Relaxed surfaces of PbSn3O8 (P2)

Miller indices refer to the conventional cell with roughly a = 4.8 Å, b = 5.8 Å, c = 5.3 Å, beta = 90.1°. A slab's termination, or an adsorbate's site, needn't be the most stable one. Unless it was free, the lattice is the bulk crystal's, which may come from another functional.

A (010) slab (16 O, 2 Pb and 6 Sn atoms), relaxed in r2SCAN+rVV10 with the first 12 atoms held:
24
Lattice="4.7896 0 0 0.073 5.2856 0 0 0 24.7482" pbc="T T F"
O 1.355 0.947 10.021
O 3.508 4.339 10.021
Sn 2.431 2.643 10.389
Pb 0 0 11.339
O 3.687 1.801 11.754
O 1.176 3.485 11.754
O 1.131 0.932 12.994
O 3.732 4.354 12.994
Sn 0.037 2.643 13.329
Sn 2.395 0 14.261
O 3.542 1.712 14.627
O 1.321 3.574 14.627
O 1.195 1.152 7.156
O 3.668 4.134 7.156
Sn 0.037 2.643 7.755
Sn 2.395 0 8.388
O 3.539 1.64 8.877
O 1.323 3.645 8.877
O 1.333 0.99 15.782
O 3.529 4.296 15.782
Sn 2.431 2.643 16.205
Pb 0 0 17.072
O 3.588 1.597 17.588
O 1.275 3.688 17.588

A (100) slab (48 O, 6 Pb and 18 Sn atoms), relaxed in r2SCAN+rVV10:
72
Lattice="5.2861 0 0 0 11.568 0 0 0 28.7876" pbc="T T F"
Pb 5.043 4.328 7.136
O 2.274 0.148 8.345
O 3.948 2.591 8.31
O 3.267 5.256 8.304
O 0.51 6.324 8.343
O 3.711 8.356 8.291
O 1.209 8.901 8.418
O 0.819 0.199 8.508
O 1.158 3.318 8.48
Sn 2.34 6.962 8.553
Sn 2.62 9.996 9.353
Sn 0.147 1.858 9.509
Sn 2.771 3.691 9.576
Sn 5.193 7.884 9.612
O 1.887 7.76 10.498
O 4.314 9.473 10.508
O 1.83 2.207 10.72
O 4.486 3.43 10.675
O 4.368 0.666 10.835
O 1.946 5.095 10.869
O 4.383 6.515 10.854
O 1.868 10.866 11.013
Pb 0.114 4.768 11.947
Sn 2.719 0.98 12.03
Sn 2.729 6.702 12.047
Pb 0.019 10.622 12.014
O 1.007 0.675 13.136
O 0.99 6.439 13.076
O 3.627 5.186 13.152
O 3.653 8.093 13.223
O 3.575 11.022 13.193
O 3.67 2.275 13.313
O 1.028 9.216 13.259
O 1.047 3.483 13.377
Sn 0.118 1.939 14.422
Sn 2.773 3.823 14.41
Sn 0.081 7.723 14.366
Sn 2.711 9.607 14.378
O 4.438 9.267 15.411
O 4.456 3.432 15.528
O 1.815 8.059 15.475
O 1.832 2.309 15.565
O 1.91 5.238 15.594
O 1.858 10.97 15.635
O 4.495 0.655 15.712
O 4.478 6.459 15.651
Sn 2.756 0.918 16.74
Pb 0.179 4.838 16.773
Sn 2.765 6.764 16.757
Pb 0.085 10.552 16.841
O 3.616 5.082 17.775
O 1.102 0.731 17.934
O 3.538 10.879 17.919
O 1.116 6.45 17.953
O 3.655 7.991 18.068
O 0.999 9.214 18.113
O 3.597 1.976 18.29
O 1.171 3.689 18.279
Sn 0.292 2.1 19.176
Sn 2.713 9.475 19.211
Sn 0.051 7.642 19.278
Sn 2.865 4.212 19.435
Sn 3.145 1.178 20.235
O 4.666 5.983 20.279
O 4.326 9.102 20.308
O 4.975 0.54 20.445
O 4.275 3.117 20.37
O 3.211 5.932 20.442
O 1.773 2.572 20.497
O 1.537 8.375 20.478
O 2.218 11.04 20.484
Pb 0.441 10.112 21.652

A (111) slab (32 O, 4 Pb and 12 Sn atoms), relaxed in r2SCAN+rVV10 with the first 20 atoms held:
48
Lattice="7.084 0 0 3.189 6.7989 0 0 0 25.981" pbc="T T F"
O 3.131 1.665 10.815
Sn 6.731 5.14 11.24
Sn 5.137 1.781 11.266
O 7.142 1.326 11.364
O 8.195 6.499 11.638
Pb 3.189 5.948 11.74
Sn 1.594 2.574 11.756
O 5.267 6.103 12.278
O 2.994 3.964 12.443
O 7.279 3.811 12.691
O 4.976 2.055 13.29
O 2.108 1.836 13.645
O 3.131 6.586 13.855
Sn 3.542 3.261 14.281
Sn 5.137 6.702 14.306
O 7.142 6.247 14.404
O 5.006 4.62 14.678
Sn 5.49 0.696 14.796
Pb 7.084 4.069 14.78
O 2.078 4.225 15.318
O 4.45 5.987 7.337
O 8.578 5.629 7.518
O 6.393 3.564 7.648
O 3.218 3.181 8.132
Sn 6.772 0.081 8.242
Sn 8.256 3.816 8.269
O 1.066 1.667 8.411
Sn 4.872 4.437 8.575
Pb 3.105 1.038 8.711
O 5.254 1.182 9.129
O 6.278 5.846 9.396
O 3.447 5.61 9.708
O 8.198 3.942 10.283
O 5.334 3.69 10.536
O 6.891 2.103 15.53
O 4.094 1.953 15.73
O 1.765 0.279 16.269
O 9.177 6.748 16.674
O 7.036 4.748 16.976
Sn 9.094 4.815 17.255
Sn 7.375 1.443 17.464
O 3.975 4.383 17.654
Sn 5.468 5.839 17.796
Pb 3.969 2.093 17.872
O 1.849 2.833 17.879
O 5.93 2.426 18.425
O 3.732 0.162 18.614
O 0.843 0.057 18.764

A (110) slab (24 O, 3 Pb and 9 Sn atoms), relaxed in r2SCAN+rVV10 with the first 12 atoms held:
36
Lattice="5.2861 0 0 -0.0662 7.5094 0 0 0 24.327" pbc="T T F"
O 1.785 0.268 10.908
O 3.526 4.005 10.899
Sn 5.253 3.007 11.531
Pb 5.22 6.739 11.511
O 4.339 1.217 11.706
O 0.899 4.868 11.704
O 1.694 2.573 12.629
O 3.434 6.339 12.645
Sn 2.643 0.762 12.781
Sn 2.61 4.48 12.75
O 4.32 3.525 13.326
O 0.881 7.3 13.428
O 1.574 3.379 7.232
O 3.588 7.153 7.258
O 0.935 0.387 7.893
Pb 5.249 2.311 7.881
O 4.195 4.298 7.916
Sn 5.095 6.104 7.984
O 3.456 1.923 8.912
O 1.573 5.649 8.915
Sn 2.613 0.044 9.001
Sn 2.53 3.829 9.057
O 4.183 6.546 9.727
O 0.893 2.806 9.775
O 3.655 0.985 14.508
O 1.708 4.757 14.502
Pb -0.012 3.672 15.288
Sn -0.039 7.468 15.301
O 1.024 1.804 15.417
O 4.282 5.672 15.438
Sn 2.775 1.378 16.297
Sn 2.527 5.185 16.293
O 3.469 3.294 16.411
O 1.698 7.044 16.365
O 4.348 0.497 17.035
O 0.986 4.275 17.093

A (021) slab (40 O, 5 Pb and 15 Sn atoms), relaxed in r2SCAN+rVV10 with the first 23 atoms held:
60
Lattice="4.7896 0 0 0.1461 12.05 0 0 0 26.4987" pbc="T T F"
Sn 4.899 9.257 10.926
O 3.508 4.919 11.375
O 3.805 10.919 11.454
O 3.615 7.817 11.618
O 3.687 1.861 11.678
O 1.131 0.503 12.348
O 1.428 6.581 12.284
O 1.176 3.338 12.486
O 1.394 9.451 12.512
Pb 0.073 5.117 12.986
Sn 2.541 11.128 13.013
Sn 2.504 7.892 13.421
Sn 0.037 1.843 13.463
O 3.581 9.556 13.912
O 3.732 3.506 13.991
O 3.542 0.404 14.155
O 3.76 6.498 14.215
O 1.501 11.218 14.821
O 1.204 5.14 14.885
O 1.321 2.038 15.049
O 1.249 7.975 15.023
Sn 2.468 3.714 15.55
Pb 0.146 9.754 15.523
O 0.802 6.043 7.107
O 1.526 0.156 7.228
O 1.587 9.264 7.151
O 1.046 3.222 7.256
Pb 0.244 7.853 7.905
Sn 2.223 1.831 8.012
Sn 2.403 10.666 8.312
Sn 0.116 4.607 8.365
O 3.51 0.293 8.772
O 3.667 6.261 8.871
O 3.487 3.218 8.969
O 3.844 9.335 8.994
O 1.348 1.927 9.833
O 1.213 7.905 9.843
O 1.313 4.822 9.991
O 1.275 10.756 9.982
Pb 4.749 0.46 10.462
Sn 2.491 6.483 10.483
Sn 2.44 3.265 10.897
Sn 2.398 0.525 15.958
Sn 0.139 6.51 15.989
O 3.521 2.157 16.468
O 3.787 8.146 16.521
O 3.626 5.077 16.615
O 3.804 11.16 16.673
O 1.454 3.792 17.475
O 1.202 0.566 17.583
O 1.361 6.692 17.583
O 1.22 9.727 17.568
Pb 4.759 2.367 18.227
Sn 2.648 8.39 18.184
Sn 2.646 5.218 18.401
Sn 4.804 11.163 18.45
O 3.598 9.798 19.226
O 3.794 3.873 19.313
O 3.264 6.859 19.302
O 4.092 0.747 19.4

A (11-1) slab (32 O, 4 Pb and 12 Sn atoms), relaxed in r2SCAN+rVV10 with the first 20 atoms held:
48
Lattice="7.1821 0 0 -3.2429 6.7734 0 0 0 26.0017" pbc="T T F"
O 1.629 1.31 10.748
Sn -0.348 1.439 11.244
Sn -1.97 4.867 11.269
O 4.857 0.94 11.356
Pb 3.243 2.25 11.738
O 3.658 6.139 11.675
Sn 1.621 5.663 11.754
O -0.415 5.811 12.213
O 1.791 3.769 12.427
O 4.694 3.559 12.772
O -0.118 1.827 13.23
O 2.664 1.548 13.689
O 1.629 6.249 13.758
Sn 1.273 3.033 14.279
Sn -0.348 6.378 14.254
O -2.325 5.879 14.366
Pb 6.486 0.416 14.748
O -0.282 4.304 14.685
Sn 4.864 3.829 14.764
O 2.828 3.977 15.223
O 0.398 5.656 7.317
O 5.441 3.093 7.547
O 3.27 5.204 7.573
O 1.63 2.654 8.087
Sn 3.618 3.385 8.263
Sn 1.943 6.495 8.347
Pb -0.138 4.022 8.504
O 3.701 1.231 8.606
Sn 1.702 0.723 8.811
O -0.4 0.838 9.105
O -1.534 5.599 9.401
O 1.385 5.264 9.829
O 3.777 3.676 10.253
O -0.624 3.347 10.572
O 5.045 1.954 15.468
O 0.762 1.75 15.766
O 3.153 0.061 16.189
O 2.678 6.447 16.694
O 4.848 4.47 16.863
Sn 2.813 4.502 17.185
Sn 4.565 1.232 17.397
O 0.883 4.054 17.67
Sn 0.809 1.956 17.771
O 2.928 2.532 17.798
Pb -0.742 5.608 17.818
O 6.084 2.192 18.259
O 1.021 0.154 18.537
O 0.797 6.651 18.778

A (120) slab (40 O, 5 Pb and 15 Sn atoms), relaxed in r2SCAN+rVV10 with the first 20 atoms held:
60
Lattice="5.2861 0 0 -0.1324 11.1893 0 0 0 26.8978" pbc="T T F"
Pb 5.154 10.672 11.323
Sn 2.544 8.131 11.747
O 4.254 7.039 11.976
O 4.339 1.295 12.161
O 3.526 4.193 12.319
O 3.368 9.921 12.261
Sn -0.033 3.043 12.586
Sn 2.643 0.512 13.026
O 0.815 10.57 13.317
O 0.899 4.743 13.363
O 1.694 2.271 13.48
O 1.719 7.752 13.571
Pb -0.066 6.572 13.798
Sn 2.61 4.031 14.223
O 4.32 2.94 14.452
O 4.273 8.385 14.637
O 3.434 5.822 14.737
O 3.592 0.094 14.794
Sn -0.099 10.133 15.062
Sn 2.577 7.601 15.502
O 3.863 9.433 7.159
O 3.481 1.231 7.386
Sn 4.779 11.131 7.784
O 0.729 1.721 8.305
O 0.908 7.57 8.298
Sn 2.393 8.823 8.319
O 1.333 10.526 8.357
O 1.614 4.742 8.659
Pb 5.231 3.611 8.922
Sn 2.481 1.143 9.157
O 4.194 5.457 9.586
O 3.933 11.02 9.605
O 3.435 2.865 9.753
O 3.509 8.249 9.865
Sn -0.035 7.125 10.04
Sn 2.542 4.632 10.533
O 0.901 8.883 10.774
O 0.885 3.433 10.869
O 1.747 0.673 11.02
O 1.611 6.381 11.045
O 0.977 0.647 15.775
O 0.894 6.497 15.887
O 1.722 3.718 15.964
O 1.6 9.338 15.99
Pb -0.017 2.437 16.348
Sn 2.488 11.117 16.731
O 4.234 10.096 16.946
O 4.309 4.291 17.138
O 3.687 7.266 17.183
O 3.479 1.702 17.302
Sn 0.054 5.984 17.687
Sn 2.557 3.538 17.793
O 0.969 2.483 18.25
O 1.817 5.297 18.485
O 1.044 7.721 18.55
O 1.611 10.778 18.553
Pb -0.002 9.575 18.713
Sn 2.876 7.102 19.016
O 4.352 5.908 19.461
O 3.68 8.848 19.746
